Relaxed structures: R-3m LiPb(11-20) on Fm-3m NaCl(100)

8 cells of LiPb(11-20) on 9 of NaCl(100), with [2-201] along [011]; the film is strained by +2.2% and −3.4% in the plane and +0.6% along its normal. The learned potential PET-MAD placed the film on the substrate, for up to three pairs of terminations. DFT then relaxed up to 6 Å on each side of the interface, with the rest of the substrate held and the rest of the film rigid, and the same atoms of each slab alone.

The interface (63 Cl, 40 Li, 63 Na and 40 Pb atoms), relaxed in r2SCAN+rVV10:
206
Lattice="-11.7764 0 0 -3.9255 -11.7764 0 0 0 43.2" pbc="T T F"
Cl -13.736 -9.816 6.592
Cl -9.811 -9.816 6.592
Cl -5.885 -9.816 6.592
Cl -13.736 -5.891 6.592
Cl -9.811 -5.891 6.592
Cl -5.885 -5.891 6.592
Cl -9.811 -1.965 6.592
Cl -5.885 -1.965 6.592
Cl -1.96 -1.965 6.592
Na -11.773 -7.852 6.699
Na -7.848 -7.852 6.699
Na -3.922 -7.852 6.699
Na -11.773 -3.926 6.699
Na -7.848 -3.926 6.699
Na -3.922 -3.926 6.699
Na -11.773 -0.001 6.699
Na -7.848 -0.001 6.699
Na -3.922 -0.001 6.699
Na -13.728 -9.809 9.406
Na -9.803 -9.809 9.406
Na -5.877 -9.809 9.406
Cl -11.774 -7.851 9.438
Cl -7.848 -7.851 9.438
Cl -3.923 -7.851 9.438
Na -13.728 -5.883 9.406
Na -9.803 -5.883 9.406
Na -5.877 -5.883 9.406
Cl -11.774 -3.926 9.438
Cl -7.848 -3.926 9.438
Cl -3.923 -3.926 9.438
Na -9.803 -1.958 9.406
Na -5.877 -1.958 9.406
Na -1.952 -1.958 9.406
Cl -11.774 -0.001 9.438
Cl -7.848 -0.001 9.438
Cl -3.923 -0.001 9.438
Cl -13.739 -9.814 12.205
Cl -9.814 -9.814 12.205
Cl -5.888 -9.814 12.205
Na -11.776 -7.851 12.205
Na -7.851 -7.851 12.205
Na -3.925 -7.851 12.205
Cl -9.814 -5.888 12.205
Cl -5.888 -5.888 12.205
Cl -1.963 -5.888 12.205
Na -11.776 -3.925 12.205
Na -7.851 -3.925 12.205
Na -3.925 -3.925 12.205
Cl -9.814 -1.963 12.205
Cl -5.888 -1.963 12.205
Cl -1.963 -1.963 12.205
Na -7.851 0 12.205
Na -3.925 0 12.205
Na 0 0 12.205
Na -13.739 -9.814 14.98
Na -9.814 -9.814 14.98
Na -5.888 -9.814 14.98
Cl -11.776 -7.851 14.98
Cl -7.851 -7.851 14.98
Cl -3.925 -7.851 14.98
Na -9.814 -5.888 14.98
Na -5.888 -5.888 14.98
Na -1.963 -5.888 14.98
Cl -11.776 -3.925 14.98
Cl -7.851 -3.925 14.98
Cl -3.925 -3.925 14.98
Na -9.814 -1.963 14.98
Na -5.888 -1.963 14.98
Na -1.963 -1.963 14.98
Cl -7.851 0 14.98
Cl -3.925 0 14.98
Cl 0 0 14.98
Cl -13.739 -9.814 17.756
Cl -9.814 -9.814 17.756
Cl -5.888 -9.814 17.756
Na -11.776 -7.851 17.756
Na -7.851 -7.851 17.756
Na -3.925 -7.851 17.756
Cl -9.814 -5.888 17.756
Cl -5.888 -5.888 17.756
Cl -1.963 -5.888 17.756
Na -11.776 -3.925 17.756
Na -7.851 -3.925 17.756
Na -3.925 -3.925 17.756
Cl -9.814 -1.963 17.756
Cl -5.888 -1.963 17.756
Cl -1.963 -1.963 17.756
Na -7.851 0 17.756
Na -3.925 0 17.756
Na 0 0 17.756
Cl -11.767 -11.758 20.546
Na -13.77 -9.829 20.518
Na -9.794 -9.825 20.537
Na -5.879 -9.803 20.505
Cl -11.773 -7.879 20.505
Cl -7.856 -7.855 20.543
Na -13.704 -5.886 20.542
Na -9.817 -5.892 20.483
Cl -11.767 -3.888 20.535
Na -5.885 -1.966 20.502
Cl -0.026 -0.04 20.546
Cl -3.917 -7.81 20.578
Na -5.91 -5.9 20.56
Cl -3.925 -3.971 20.581
Cl -7.859 -3.921 20.561
Na -1.992 -1.986 20.553
Na -9.795 -1.928 20.553
Cl -3.919 -0.007 20.556
Cl -13.769 -9.861 23.241
Cl -5.91 -9.792 23.201
Na -11.777 -7.954 23.216
Cl -9.831 -5.904 23.169
Cl -5.899 -1.967 23.188
Na -11.733 -11.757 23.346
Na -4.033 -11.721 23.323
Na -7.874 -7.862 23.347
Na -11.649 -3.862 23.27
Na -7.885 -3.895 23.349
Na -3.881 -7.884 23.395
Cl -13.58 -5.865 23.402
Na -4.016 -3.974 23.37
Na -3.905 -0.029 23.355
Cl -9.792 -9.809 23.505
Cl -2.006 -2.095 23.481
Cl -9.825 -1.816 23.511
Cl -5.94 -5.94 23.561
Li -12.428 -6 25.624
Li -2.025 -2.8 25.937
Li -9.957 -9.492 25.974
Li -10.035 -1.034 26.015
Li -6.117 -6.139 26.051
Pb -12.844 -8.856 26.649
Pb -6.981 -9.37 26.721
Pb -9.228 -6.313 26.715
Pb -11.008 -3.731 26.689
Pb -5.09 -3.212 26.671
Pb -7.065 -0.596 26.722
Pb -1.149 -0.149 26.748
Pb -3.25 -6.447 26.806
Li -3.966 -9.286 26.864
Li -8.081 -3.445 26.966
Li -4.107 -0.41 26.986
Pb -13.007 -4.899 28.87
Pb -10.992 -7.768 29.013
Pb -3.041 -2.073 29.034
Pb -14.933 -10.916 29.132
Li -12.054 -10.592 29.051
Pb -9.16 -10.599 29.061
Pb -5.199 -7.772 29.086
Pb -7.001 -4.967 29.096
Li -11.926 -2.036 29.057
Pb -9 -1.764 29.124
Li -8.099 -7.794 29.197
Li -4.125 -4.881 29.223
Li -5.996 -1.881 29.235
Li -6.201 -10.842 29.273
Li -14.003 -7.946 29.253
Li -9.979 -4.791 29.263
Pb -12.936 -9.27 31.679
Li -9.992 -9.27 31.679
Pb -7.048 -9.27 31.679
Li -4.104 -9.27 31.679
Li -11.954 -6.326 31.679
Pb -9.01 -6.326 31.679
Li -6.066 -6.326 31.679
Pb -3.122 -6.326 31.679
Pb -10.973 -3.382 31.679
Li -8.029 -3.382 31.679
Pb -5.085 -3.382 31.679
Li -2.141 -3.382 31.679
Li -9.992 -0.438 31.679
Pb -7.048 -0.438 31.679
Li -4.104 -0.438 31.679
Pb -1.159 -0.438 31.679
Li -11.954 -10.736 34.133
Li -6.066 -10.736 34.133
Li -13.917 -7.792 34.133
Li -8.029 -7.792 34.133
Li -9.991 -4.848 34.133
Li -4.103 -4.848 34.133
Li -11.954 -1.904 34.133
Li -6.066 -1.904 34.133
Pb -14.895 -10.739 34.215
Pb -9.007 -10.739 34.215
Pb -10.97 -7.795 34.215
Pb -5.081 -7.795 34.215
Pb -12.932 -4.851 34.215
Pb -7.044 -4.851 34.215
Pb -9.007 -1.907 34.215
Pb -3.119 -1.907 34.215
Pb -12.935 -9.262 36.657
Li -9.99 -9.264 36.659
Pb -7.047 -9.262 36.657
Li -4.102 -9.264 36.659
Li -11.952 -6.319 36.659
Pb -9.009 -6.318 36.657
Li -6.064 -6.319 36.659
Pb -3.121 -6.318 36.657
Pb -10.972 -3.374 36.657
Li -8.027 -3.375 36.659
Pb -5.084 -3.374 36.657
Li -2.139 -3.375 36.659
Li -9.99 -0.431 36.659
Pb -7.047 -0.43 36.657
Li -4.102 -0.431 36.659
Pb -1.158 -0.43 36.657

The strained slab of R-3m LiPb(11-20) alone (40 Li and 40 Pb atoms), relaxed in r2SCAN+rVV10:
80
Lattice="-11.7764 0 0 -3.9255 -11.7764 0 0 0 23.04" pbc="T T F"
Li -10.109 -9.409 6.517
Li -4.217 -9.392 6.523
Pb -7.146 -9.061 6.539
Pb -13.033 -9.046 6.536
Li -11.829 -6.162 6.479
Li -5.944 -6.18 6.491
Li -8.145 -3.521 6.516
Li -2.253 -3.501 6.521
Pb -11.07 -3.158 6.536
Pb -5.183 -3.173 6.539
Li -9.866 -0.272 6.476
Li -3.983 -0.293 6.492
Pb -8.917 -6.524 6.564
Pb -3.027 -6.511 6.563
Pb -6.955 -0.637 6.564
Pb -1.064 -0.623 6.563
Pb -11.064 -7.862 8.948
Pb -9.1 -1.974 8.947
Pb -14.992 -10.815 8.975
Li -12.053 -10.801 8.991
Pb -9.106 -10.816 8.977
Li -6.166 -10.808 8.996
Pb -5.178 -7.867 8.956
Pb -13.03 -4.926 8.974
Li -10.091 -4.912 8.992
Pb -7.143 -4.928 8.976
Li -4.204 -4.92 8.998
Pb -3.214 -1.979 8.956
Li -14.029 -7.887 9.143
Li -8.141 -7.891 9.145
Li -12.064 -2 9.143
Li -6.175 -2.001 9.144
Pb -12.956 -9.282 11.533
Li -10.012 -9.282 11.533
Pb -7.068 -9.282 11.533
Li -4.124 -9.282 11.533
Li -11.975 -6.338 11.533
Pb -9.031 -6.338 11.533
Li -6.087 -6.338 11.533
Pb -3.143 -6.338 11.533
Pb -10.994 -3.394 11.533
Li -8.05 -3.394 11.533
Pb -5.105 -3.394 11.533
Li -2.161 -3.394 11.533
Li -10.012 -0.45 11.533
Pb -7.068 -0.45 11.533
Li -4.124 -0.45 11.533
Pb -1.18 -0.45 11.533
Li -11.975 -10.748 13.987
Li -6.086 -10.748 13.987
Li -13.937 -7.804 13.987
Li -8.049 -7.804 13.987
Li -10.012 -4.86 13.987
Li -4.124 -4.86 13.987
Li -11.975 -1.916 13.987
Li -6.086 -1.916 13.987
Pb -14.916 -10.751 14.069
Pb -9.027 -10.751 14.069
Pb -10.99 -7.807 14.069
Pb -5.102 -7.807 14.069
Pb -12.953 -4.863 14.069
Pb -7.065 -4.863 14.069
Pb -9.027 -1.919 14.069
Pb -3.139 -1.919 14.069
Pb -12.955 -9.275 16.511
Li -10.01 -9.276 16.513
Pb -7.067 -9.275 16.511
Li -4.122 -9.276 16.513
Li -11.973 -6.332 16.513
Pb -9.03 -6.331 16.511
Li -6.085 -6.332 16.513
Pb -3.142 -6.331 16.511
Pb -10.993 -3.386 16.511
Li -8.048 -3.388 16.513
Pb -5.104 -3.386 16.511
Li -2.159 -3.388 16.513
Li -10.01 -0.444 16.513
Pb -7.067 -0.442 16.511
Li -4.122 -0.444 16.513
Pb -1.179 -0.442 16.511
